Relaxed structures from a DFT study of Y on Ru's site at the basal ⟨a⟩ edge dislocation in Ru (P63/mmc)

They can include metastable forms and reference structures, such as a clean host or a free molecule. Learned potentials proposed many of the starting structures, and made any amorphous part.

The defect in the dipole's cell (Ru743Y), relaxed in PBEsol with the first 502 atoms held:
744
Lattice="41.8698 0 0 0.0729 25.5336 2.3305 0 0 9.3219" pbc="T T T"
Ru 9.901 5.577 0.554
Ru 4.471 1.298 0.74
Ru 15.733 1.311 0.733
Ru 7.262 1.406 0.698
Ru 10.095 1.443 0.69
Ru 12.938 1.419 0.696
Ru 4.173 5.471 0.749
Ru 16.022 5.474 0.738
Ru 7.103 5.578 0.681
Ru 13.245 5.621 0.669
Ru 26.88 0.746 0.822
Ru 29.653 0.678 0.839
Ru 32.44 0.684 0.839
Ru 35.215 0.752 0.82
Ru 24.102 0.865 0.804
Ru 37.989 0.869 0.803
Ru 21.319 1.009 0.784
Ru 40.768 1.008 0.784
Ru 1.676 1.15 0.764
Ru 18.534 1.159 0.763
Ru 29.698 4.915 0.788
Ru 32.416 4.92 0.789
Ru 26.981 4.971 0.786
Ru 35.134 4.976 0.785
Ru 24.264 5.072 0.781
Ru 37.849 5.077 0.781
Ru 21.541 5.201 0.775
Ru 40.57 5.202 0.775
Ru 1.43 5.335 0.768
Ru 18.815 5.339 0.767
Ru 8.628 3.496 1.405
Ru 11.547 3.532 1.365
Ru 0.19 3.17 1.537
Ru 20.036 3.173 1.536
Ru 2.963 3.311 1.514
Ru 17.249 3.324 1.504
Ru 5.788 3.47 1.456
Ru 14.428 3.473 1.461
Ru 36.436 7.144 1.549
Ru 38.963 11.541 1.546
Ru 28.304 2.821 1.577
Ru 31.051 2.791 1.58
Ru 33.801 2.825 1.576
Ru 25.554 2.906 1.566
Ru 36.548 2.911 1.566
Ru 22.799 3.031 1.552
Ru 39.3 3.033 1.553
Ru 39.115 7.257 1.551
Ru 20.35 7.39 1.56
Ru 41.782 7.389 1.557
Ru 2.553 7.53 1.575
Ru 17.712 7.539 1.58
Ru 5.15 7.698 1.622
Ru 15.136 7.723 1.636
Ru 41.578 11.687 1.561
Ru 2.316 11.837 1.58
Ru 17.971 11.848 1.583
Ru 4.92 11.984 1.602
Ru 15.368 11.998 1.605
Ru 7.533 12.089 1.621
Ru 10.146 12.115 1.636
Ru 12.755 12.094 1.623
Ru 41.43 16 1.55
Ru 2.19 16.139 1.56
Ru 4.835 16.262 1.568
Ru 7.493 16.35 1.574
Ru 15.468 16.273 1.569
Ru 10.153 16.38 1.577
Ru 12.812 16.356 1.575
Ru 7.663 7.888 1.708
Ru 12.62 7.874 1.74
Ru 10.159 7.818 1.769
Ru 11.422 5.6 2.842
Ru 8.68 5.588 2.918
Ru 8.665 1.425 3.028
Ru 11.523 1.447 3.008
Ru 14.332 1.374 3.049
Ru 5.598 5.536 3.048
Ru 25.491 0.802 3.143
Ru 36.601 0.806 3.144
Ru 22.711 0.936 3.125
Ru 39.378 0.937 3.123
Ru 0.287 1.079 3.105
Ru 19.927 1.083 3.104
Ru 3.072 1.224 3.084
Ru 17.135 1.235 3.081
Ru 5.876 1.366 3.051
Ru 28.34 4.937 3.118
Ru 31.057 4.91 3.119
Ru 33.775 4.941 3.117
Ru 25.622 5.018 3.114
Ru 36.492 5.023 3.114
Ru 22.904 5.135 3.109
Ru 39.209 5.138 3.109
Ru 0.062 5.268 3.103
Ru 20.179 5.269 3.102
Ru 2.804 5.402 3.094
Ru 17.424 5.408 3.087
Ru 14.637 5.551 3.055
Ru 39.031 9.393 3.096
Ru 41.662 9.532 3.106
Ru 2.405 9.682 3.123
Ru 17.877 9.694 3.126
Ru 41.514 13.845 3.095
Ru 2.259 13.991 3.11
Ru 4.883 14.128 3.126
Ru 15.413 14.139 3.127
Ru 7.516 14.218 3.138
Ru 12.781 14.225 3.141
Ru 10.149 14.255 3.145
Ru 41.309 18.143 3.099
Ru 2.106 18.274 3.105
Ru 18.208 18.285 3.106
Ru 4.784 18.389 3.108
Ru 15.529 18.399 3.109
Ru 7.47 18.469 3.11
Ru 10.157 18.503 3.111
Ru 12.845 18.476 3.11
Ru 38.25 22.219 3.148
Ru 41.029 22.362 3.119
Ru 1.918 22.499 3.104
Ru 18.419 22.509 3.104
Ru 4.67 22.621 3.091
Ru 15.664 22.633 3.09
Ru 7.418 22.709 3.08
Ru 10.166 22.745 3.076
Ru 12.916 22.717 3.08
Ru 28.269 0.706 3.165
Ru 31.045 0.668 3.172
Ru 33.83 0.711 3.159
Ru 4.992 9.849 3.151
Ru 15.295 9.866 3.158
Ru 7.577 9.971 3.202
Ru 10.145 9.992 3.228
Ru 12.716 9.982 3.209
Ru 10.095 3.496 3.707
Ru 12.965 3.523 3.729
Ru 4.374 3.387 3.818
Ru 15.847 3.402 3.819
Ru 7.219 3.535 3.766
Ru 6.004 24.78 3.836
Ru 14.339 24.794 3.835
Ru 8.776 24.852 3.818
Ru 11.563 24.857 3.816
Ru 29.679 2.797 3.911
Ru 32.426 2.8 3.909
Ru 26.929 2.857 3.902
Ru 35.174 2.863 3.902
Ru 24.178 2.965 3.89
Ru 37.924 2.969 3.89
Ru 21.42 3.101 3.875
Ru 40.679 3.101 3.876
Ru 1.574 3.241 3.858
Ru 18.645 3.248 3.851
Ru 35.094 7.098 3.878
Ru 37.776 7.198 3.88
Ru 21.679 7.32 3.885
Ru 40.451 7.322 3.884
Ru 1.236 7.458 3.894
Ru 19.028 7.463 3.896
Ru 3.858 7.61 3.922
Ru 16.419 7.627 3.931
Ru 40.271 11.614 3.884
Ru 1.012 11.762 3.901
Ru 3.618 11.914 3.922
Ru 16.671 11.926 3.925
Ru 6.225 12.043 3.942
Ru 14.065 12.057 3.946
Ru 40.121 15.926 3.873
Ru 0.873 16.07 3.886
Ru 3.511 16.205 3.895
Ru 16.792 16.215 3.895
Ru 6.163 16.311 3.901
Ru 14.141 16.321 3.902
Ru 8.823 16.374 3.906
Ru 11.482 16.376 3.906
Ru 39.795 20.197 3.889
Ru 0.649 20.329 3.881
Ru 3.369 20.455 3.876
Ru 16.955 20.466 3.876
Ru 6.086 20.557 3.871
Ru 8.803 20.618 3.868
Ru 11.521 20.618 3.868
Ru 14.239 20.567 3.871
Ru 36.747 24.236 3.919
Ru 39.541 24.381 3.892
Ru 0.451 24.524 3.873
Ru 19.899 24.53 3.872
Ru 3.228 24.663 3.855
Ru 17.116 24.674 3.852
Ru 6.408 7.809 3.983
Ru 13.884 7.835 4.021
Ru 8.841 12.116 3.961
Ru 11.449 12.112 3.962
Ru 8.9 7.882 4.086
Ru 11.399 7.853 4.086
Ru 10.269 5.571 5.209
Ru 13.051 5.58 5.301
Ru 21.319 1.009 5.445
Ru 40.768 1.008 5.445
Ru 1.677 1.151 5.426
Ru 18.533 1.158 5.423
Ru 4.471 1.296 5.399
Ru 15.732 1.314 5.398
Ru 7.263 1.408 5.362
Ru 10.099 1.441 5.35
Ru 12.938 1.415 5.354
Ru 29.699 4.918 5.45
Ru 32.417 4.917 5.449
Ru 26.981 4.971 5.446
Ru 35.133 4.976 5.447
Ru 24.264 5.072 5.442
Ru 37.85 5.078 5.442
Ru 21.542 5.2 5.436
Ru 40.57 5.203 5.437
Ru 1.424 5.335 5.429
Ru 18.805 5.34 5.428
Ru 4.2 5.466 5.408
Ru 16.055 5.485 5.403
Ru 6.974 5.611 5.356
Ru 37.711 9.328 5.423
Ru 40.349 9.462 5.431
Ru 1.101 9.605 5.444
Ru 19.177 9.613 5.447
Ru 40.21 13.77 5.416
Ru 0.951 13.918 5.433
Ru 3.57 14.062 5.449
Ru 39.986 18.074 5.423
Ru 0.77 18.21 5.434
Ru 3.444 18.335 5.437
Ru 16.87 18.346 5.438
Ru 6.126 18.435 5.439
Ru 14.188 18.442 5.44
Ru 8.813 18.493 5.441
Ru 11.502 18.498 5.441
Ru 0.54 22.431 5.442
Ru 19.799 22.439 5.442
Ru 3.295 22.563 5.428
Ru 17.041 22.574 5.428
Ru 6.044 22.671 5.416
Ru 8.793 22.734 5.408
Ru 11.54 22.739 5.406
Ru 14.29 22.681 5.415
Ru 26.879 0.745 5.482
Ru 29.655 0.68 5.501
Ru 32.442 0.682 5.499
Ru 35.215 0.753 5.481
Ru 24.102 0.865 5.465
Ru 37.99 0.869 5.463
Ru 3.703 9.761 5.466
Ru 16.585 9.782 5.469
Ru 6.28 9.925 5.505
Ru 14.003 9.938 5.516
Ru 16.725 14.076 5.45
Ru 6.198 14.183 5.463
Ru 8.833 14.246 5.474
Ru 14.098 14.19 5.466
Ru 11.465 14.251 5.474
Ru 39.644 22.291 5.46
Ru 8.864 9.995 5.552
Ru 11.425 9.997 5.553
Ru 8.654 3.524 6.037
Ru 5.778 3.46 6.131
Ru 11.563 3.492 6.06
Ru 14.411 3.491 6.104
Ru 10.173 24.868 6.145
Ru 28.303 2.821 6.237
Ru 31.052 2.791 6.241
Ru 33.8 2.825 6.238
Ru 25.555 2.905 6.227
Ru 36.549 2.911 6.227
Ru 22.8 3.03 6.213
Ru 39.301 3.033 6.214
Ru 0.189 3.17 6.199
Ru 20.034 3.174 6.195
Ru 2.968 3.313 6.171
Ru 17.253 3.323 6.17
Ru 36.436 7.144 6.209
Ru 39.115 7.258 6.212
Ru 20.35 7.39 6.219
Ru 41.782 7.389 6.219
Ru 2.556 7.528 6.234
Ru 17.717 7.541 6.242
Ru 38.963 11.541 6.207
Ru 41.578 11.687 6.222
Ru 2.316 11.837 6.241
Ru 17.971 11.849 6.244
Ru 41.43 15.999 6.211
Ru 2.19 16.139 6.221
Ru 4.835 16.262 6.229
Ru 7.493 16.349 6.235
Ru 15.468 16.273 6.23
Ru 10.152 16.38 6.238
Ru 12.812 16.356 6.235
Ru 38.414 20.13 6.224
Ru 41.158 20.264 6.215
Ru 2.01 20.394 6.209
Ru 18.316 20.404 6.209
Ru 4.727 20.509 6.204
Ru 15.597 20.52 6.204
Ru 7.445 20.594 6.2
Ru 10.162 20.626 6.198
Ru 12.879 20.6 6.2
Ru 38.146 24.308 6.234
Ru 21.291 24.456 6.213
Ru 40.931 24.453 6.213
Ru 1.84 24.595 6.194
Ru 18.507 24.604 6.193
Ru 4.617 24.726 6.174
Ru 15.727 24.736 6.174
Ru 7.388 24.823 6.159
Ru 12.949 24.831 6.153
Ru 5.148 7.696 6.282
Ru 15.139 7.734 6.302
Ru 4.92 11.984 6.263
Ru 15.369 11.998 6.266
Ru 7.533 12.088 6.28
Ru 10.145 12.115 6.297
Ru 12.755 12.094 6.286
Ru 35.341 24.166 6.268
Ru 10.139 7.82 6.431
Ru 7.669 7.877 6.381
Ru 12.633 7.89 6.387
Ru 8.727 5.606 7.514
Ru 11.46 5.591 7.553
Ru 3.073 1.223 7.745
Ru 17.135 1.237 7.741
Ru 5.872 1.363 7.715
Ru 8.673 1.441 7.674
Ru 11.529 1.432 7.689
Ru 14.325 1.382 7.705
Ru 5.578 5.539 7.727
Ru 14.614 5.551 7.693
Ru 7.418 22.709 7.742
Ru 10.167 22.744 7.737
Ru 12.915 22.716 7.74
Ru 28.265 0.705 7.822
Ru 31.051 0.667 7.833
Ru 33.826 0.711 7.824
Ru 25.493 0.8 7.807
Ru 36.601 0.808 7.803
Ru 22.712 0.935 7.785
Ru 39.378 0.937 7.785
Ru 0.286 1.079 7.766
Ru 19.926 1.083 7.765
Ru 28.34 4.937 7.779
Ru 31.057 4.91 7.78
Ru 33.775 4.941 7.779
Ru 25.622 5.018 7.775
Ru 36.492 5.023 7.775
Ru 22.904 5.135 7.77
Ru 39.209 5.138 7.77
Ru 0.06 5.268 7.764
Ru 20.178 5.269 7.763
Ru 2.807 5.401 7.752
Ru 17.427 5.41 7.752
Ru 39.031 9.393 7.757
Ru 41.662 9.532 7.768
Ru 2.405 9.682 7.783
Ru 17.878 9.694 7.788
Ru 4.992 9.846 7.812
Ru 15.296 9.871 7.82
Ru 41.515 13.844 7.756
Ru 2.259 13.991 7.771
Ru 4.883 14.127 7.786
Ru 15.413 14.14 7.789
Ru 7.516 14.219 7.8
Ru 12.781 14.225 7.801
Ru 10.149 14.255 7.806
Ru 41.309 18.143 7.761
Ru 2.105 18.275 7.767
Ru 18.207 18.285 7.767
Ru 4.785 18.389 7.769
Ru 15.53 18.399 7.77
Ru 7.469 18.47 7.771
Ru 10.158 18.503 7.772
Ru 12.845 18.476 7.771
Ru 38.255 22.221 7.804
Ru 41.028 22.362 7.781
Ru 1.919 22.499 7.765
Ru 18.419 22.508 7.765
Ru 4.671 22.622 7.751
Ru 15.664 22.633 7.752
Ru 7.572 9.978 7.861
Ru 10.147 9.992 7.889
Ru 12.711 9.979 7.872
Ru 7.233 3.523 8.403
Ru 10.09 3.501 8.373
Ru 12.978 3.547 8.415
Ru 21.419 3.101 8.536
Ru 40.678 3.101 8.538
Ru 1.576 3.241 8.517
Ru 18.647 3.249 8.515
Ru 4.365 3.387 8.488
Ru 15.836 3.402 8.469
Ru 35.094 7.1 8.539
Ru 37.776 7.197 8.541
Ru 21.679 7.32 8.545
Ru 40.451 7.322 8.545
Ru 40.271 11.614 8.545
Ru 40.12 15.926 8.534
Ru 0.873 16.071 8.547
Ru 39.789 20.197 8.549
Ru 0.649 20.33 8.542
Ru 3.37 20.455 8.537
Ru 16.956 20.466 8.537
Ru 6.086 20.557 8.532
Ru 8.803 20.615 8.529
Ru 11.521 20.622 8.529
Ru 14.238 20.566 8.532
Ru 0.45 24.524 8.534
Ru 19.899 24.531 8.533
Ru 3.229 24.663 8.515
Ru 17.116 24.675 8.513
Ru 6.003 24.781 8.498
Ru 8.778 24.85 8.479
Ru 14.338 24.793 8.495
Ru 11.565 24.858 8.479
Ru 29.678 2.797 8.571
Ru 32.425 2.8 8.572
Ru 26.929 2.857 8.563
Ru 35.175 2.863 8.563
Ru 24.178 2.964 8.551
Ru 37.923 2.969 8.551
Ru 1.237 7.458 8.554
Ru 19.03 7.463 8.559
Ru 3.858 7.607 8.583
Ru 16.42 7.631 8.595
Ru 1.012 11.762 8.562
Ru 3.618 11.912 8.583
Ru 16.671 11.928 8.587
Ru 6.224 12.047 8.604
Ru 8.841 12.112 8.62
Ru 11.449 12.118 8.625
Ru 14.064 12.053 8.607
Ru 3.511 16.204 8.556
Ru 16.792 16.216 8.557
Ru 6.163 16.312 8.562
Ru 14.141 16.32 8.564
Ru 8.823 16.373 8.567
Ru 11.483 16.377 8.567
Ru 36.747 24.234 8.578
Ru 39.541 24.382 8.554
Ru 6.411 7.811 8.66
Ru 13.888 7.837 8.66
Ru 8.905 7.877 8.739
Ru 11.405 7.865 8.753
Ru 37.71 9.328 10.084
Ru 40.349 9.461 10.092
Ru 1.102 9.605 10.105
Ru 19.177 9.613 10.107
Ru 3.701 9.763 10.126
Ru 16.581 9.779 10.133
Ru 40.21 13.77 10.077
Ru 0.951 13.918 10.094
Ru 3.57 14.063 10.11
Ru 16.725 14.075 10.112
Ru 6.198 14.181 10.124
Ru 8.833 14.248 10.134
Ru 11.465 14.249 10.136
Ru 14.098 14.192 10.126
Ru 39.985 18.074 10.086
Ru 0.77 18.21 10.094
Ru 3.444 18.335 10.098
Ru 16.87 18.346 10.099
Ru 6.126 18.434 10.101
Ru 14.188 18.444 10.101
Ru 8.813 18.495 10.102
Ru 11.502 18.497 10.102
Ru 39.642 22.291 10.123
Ru 0.54 22.431 10.102
Ru 19.8 22.439 10.104
Ru 3.295 22.563 10.089
Ru 17.041 22.575 10.089
Ru 6.044 22.671 10.077
Ru 8.793 22.735 10.068
Ru 11.541 22.739 10.069
Ru 14.289 22.68 10.076
Ru 6.283 9.923 10.167
Ru 14.004 9.938 10.177
Ru 8.863 10.001 10.21
Ru 11.424 9.991 10.218
Ru 4.617 24.724 10.837
Ru 15.725 24.739 10.833
Ru 7.392 24.823 10.816
Ru 12.953 24.833 10.817
Ru 10.167 24.869 10.807
Ru 38.411 20.131 10.888
Ru 41.159 20.264 10.876
Ru 2.01 20.394 10.87
Ru 18.316 20.404 10.87
Ru 4.728 20.509 10.865
Ru 15.597 20.52 10.865
Ru 7.445 20.593 10.861
Ru 10.162 20.626 10.859
Ru 12.88 20.6 10.861
Ru 35.346 24.169 10.926
Ru 38.145 24.309 10.896
Ru 21.292 24.456 10.874
Ru 40.932 24.453 10.874
Ru 1.84 24.595 10.855
Ru 18.506 24.604 10.854
Ru 31.116 15.513 1.417
Ru 31.063 7.025 1.547
Ru 25.689 7.13 1.549
Ru 28.375 7.063 1.546
Ru 33.752 7.064 1.547
Ru 28.436 11.31 1.515
Ru 31.079 11.261 1.518
Ru 33.711 11.309 1.519
Ru 25.795 11.372 1.533
Ru 36.34 11.408 1.531
Ru 23.176 11.521 1.544
Ru 25.864 15.642 1.482
Ru 33.641 15.557 1.453
Y 28.532 15.654 1.471
Ru 36.217 15.694 1.504
Ru 23.325 15.828 1.517
Ru 38.815 15.853 1.534
Ru 20.73 15.999 1.545
Ru 23.011 7.249 1.55
Ru 20.571 11.686 1.561
Ru 18.105 16.149 1.561
Ru 29.894 19.983 1.864
Ru 30.995 17.643 2.864
Ru 33.513 17.664 2.93
Ru 28.488 17.935 2.919
Ru 31.054 13.416 3.016
Ru 33.684 13.443 3.036
Ru 25.853 13.527 3.042
Ru 26.027 17.723 2.967
Ru 36.054 17.844 3.038
Ru 28.407 9.174 3.083
Ru 31.068 9.153 3.08
Ru 33.729 9.184 3.083
Ru 25.751 9.26 3.087
Ru 36.386 9.271 3.089
Ru 23.106 9.381 3.094
Ru 20.48 9.53 3.107
Ru 28.452 13.37 3.071
Ru 36.296 13.552 3.053
Ru 23.238 13.673 3.067
Ru 38.904 13.698 3.077
Ru 20.638 13.842 3.089
Ru 18.03 14 3.11
Ru 23.48 17.99 3.065
Ru 38.66 18.003 3.084
Ru 20.86 18.148 3.094
Ru 21.19 22.363 3.125
Ru 26.859 22.017 3.242
Ru 35.453 22.077 3.187
Ru 23.974 22.211 3.151
Ru 32.6 22.017 3.274
Ru 29.725 22.096 3.287
Ru 29.762 11.263 3.849
Ru 32.388 11.291 3.841
Ru 29.796 15.537 3.832
Ru 32.348 15.533 3.762
Ru 34.931 15.615 3.814
Ru 24.607 15.731 3.842
Ru 37.511 15.776 3.85
Ru 29.72 7.029 3.876
Ru 32.408 7.04 3.876
Ru 27.031 7.085 3.877
Ru 24.35 7.188 3.879
Ru 27.109 11.321 3.858
Ru 35.024 11.352 3.854
Ru 24.489 11.454 3.864
Ru 37.652 11.473 3.869
Ru 21.874 11.605 3.882
Ru 19.269 11.766 3.903
Ru 27.17 15.586 3.852
Ru 22.027 15.917 3.867
Ru 19.42 16.076 3.884
Ru 25.163 20.034 3.913
Ru 37.027 20.064 3.909
Ru 22.424 20.198 3.887
Ru 19.676 20.34 3.882
Ru 25.497 24.213 3.923
Ru 22.689 24.378 3.897
Ru 34.248 19.926 3.959
Ru 28.284 24.127 3.972
Ru 31.154 24.109 3.973
Ru 33.965 24.131 3.955
Ru 31.111 19.96 4.129
Ru 28.468 19.996 4.19
Ru 29.782 17.732 5.219
Ru 32.291 17.653 5.192
Ru 27.308 17.729 5.251
Ru 34.79 17.737 5.337
Ru 27.078 9.203 5.417
Ru 29.738 9.151 5.413
Ru 32.4 9.157 5.411
Ru 35.058 9.223 5.415
Ru 24.425 9.314 5.42
Ru 21.791 9.454 5.43
Ru 29.77 13.41 5.363
Ru 32.377 13.416 5.353
Ru 27.145 13.46 5.377
Ru 34.994 13.493 5.374
Ru 24.537 13.596 5.387
Ru 37.601 13.622 5.396
Ru 21.938 13.759 5.409
Ru 19.335 13.923 5.431
Ru 24.773 17.897 5.364
Ru 37.353 17.925 5.395
Ru 22.18 18.072 5.412
Ru 19.535 18.218 5.43
Ru 34.023 22.007 5.549
Ru 25.376 22.126 5.5
Ru 36.853 22.147 5.497
Ru 22.578 22.288 5.47
Ru 28.263 22.058 5.627
Ru 31.176 22.054 5.613
Ru 31.066 15.544 6.088
Ru 28.489 15.558 6.09
Ru 33.639 15.564 6.114
Ru 25.906 15.66 6.149
Ru 31.064 7.029 6.207
Ru 25.69 7.134 6.208
Ru 28.375 7.054 6.209
Ru 33.752 7.064 6.208
Ru 23.011 7.249 6.211
Ru 28.436 11.308 6.176
Ru 31.074 11.272 6.171
Ru 33.706 11.315 6.178
Ru 25.8 11.383 6.187
Ru 36.339 11.408 6.191
Ru 23.18 11.525 6.204
Ru 20.571 11.686 6.222
Ru 36.221 15.692 6.165
Ru 23.321 15.831 6.182
Ru 38.813 15.852 6.194
Ru 20.727 16 6.205
Ru 18.107 16.149 6.222
Ru 23.798 20.126 6.233
Ru 21.038 20.269 6.213
Ru 24.087 24.3 6.239
Ru 26.565 19.988 6.287
Ru 35.635 19.999 6.267
Ru 29.718 24.096 6.318
Ru 32.568 24.122 6.291
Ru 26.875 24.179 6.273
Ru 32.625 19.949 6.401
Ru 29.885 19.977 6.473
Ru 31.041 17.742 7.504
Ru 33.542 17.649 7.612
Ru 28.543 17.662 7.568
Ru 31.071 9.145 7.738
Ru 25.748 9.25 7.746
Ru 28.408 9.179 7.742
Ru 33.729 9.183 7.743
Ru 36.386 9.272 7.749
Ru 28.462 13.449 7.705
Ru 31.071 13.409 7.68
Ru 33.686 13.444 7.693
Ru 25.842 13.518 7.708
Ru 36.299 13.552 7.714
Ru 23.239 13.678 7.727
Ru 38.904 13.698 7.737
Ru 20.637 13.842 7.75
Ru 26.025 17.78 7.654
Ru 36.06 17.841 7.698
Ru 23.482 17.989 7.721
Ru 38.664 18 7.744
Ru 23.106 9.38 7.755
Ru 20.48 9.531 7.767
Ru 18.03 14.001 7.771
Ru 20.858 18.147 7.753
Ru 23.984 22.21 7.821
Ru 21.183 22.365 7.782
Ru 26.789 22.082 7.861
Ru 32.617 22.052 7.913
Ru 35.449 22.069 7.857
Ru 29.725 22.015 7.971
Ru 32.347 15.528 8.429
Ru 27.185 15.604 8.4
Ru 29.806 15.574 8.363
Ru 29.718 7.03 8.537
Ru 32.408 7.036 8.537
Ru 27.033 7.085 8.538
Ru 24.349 7.185 8.54
Ru 27.121 11.323 8.496
Ru 29.754 11.264 8.488
Ru 32.389 11.291 8.502
Ru 35.023 11.353 8.515
Ru 24.489 11.451 8.525
Ru 37.652 11.472 8.53
Ru 21.875 11.605 8.543
Ru 34.932 15.615 8.472
Ru 24.62 15.738 8.498
Ru 37.514 15.773 8.513
Ru 22.027 15.916 8.526
Ru 19.422 16.076 8.545
Ru 22.405 20.198 8.549
Ru 19.679 20.338 8.543
Ru 19.27 11.766 8.563
Ru 28.029 19.965 8.618
Ru 34.157 19.962 8.63
Ru 25.231 20.068 8.591
Ru 37.054 20.061 8.569
Ru 28.293 24.118 8.628
Ru 31.14 24.104 8.63
Ru 33.97 24.137 8.62
Ru 25.486 24.234 8.593
Ru 22.687 24.376 8.555
Ru 31.406 19.942 8.773
Ru 29.807 18.012 9.729
Ru 32.271 17.642 9.899
Ru 27.307 17.822 9.892
Ru 29.784 13.339 9.991
Ru 27.137 13.402 10.016
Ru 32.386 13.4 10.018
Ru 35 13.488 10.035
Ru 24.534 13.581 10.047
Ru 34.783 17.742 9.98
Ru 24.766 17.882 10.013
Ru 27.078 9.208 10.074
Ru 29.738 9.153 10.07
Ru 32.401 9.155 10.071
Ru 35.059 9.221 10.076
Ru 24.423 9.309 10.08
Ru 21.79 9.453 10.091
Ru 37.601 13.624 10.058
Ru 21.935 13.761 10.07
Ru 19.335 13.923 10.093
Ru 37.353 17.926 10.059
Ru 22.176 18.073 10.073
Ru 19.536 18.217 10.092
Ru 22.573 22.287 10.126
Ru 28.262 21.991 10.245
Ru 34.016 22.02 10.227
Ru 25.389 22.14 10.182
Ru 36.86 22.147 10.152
Ru 31.174 22.051 10.262
Ru 35.645 19.998 10.913
Ru 23.797 20.124 10.885
Ru 21.039 20.269 10.875
Ru 26.903 24.146 10.947
Ru 29.701 24.111 10.95
Ru 24.083 24.298 10.903
Ru 26.568 19.981 10.967
Ru 32.566 24.105 10.965
Ru 32.639 19.941 11.082
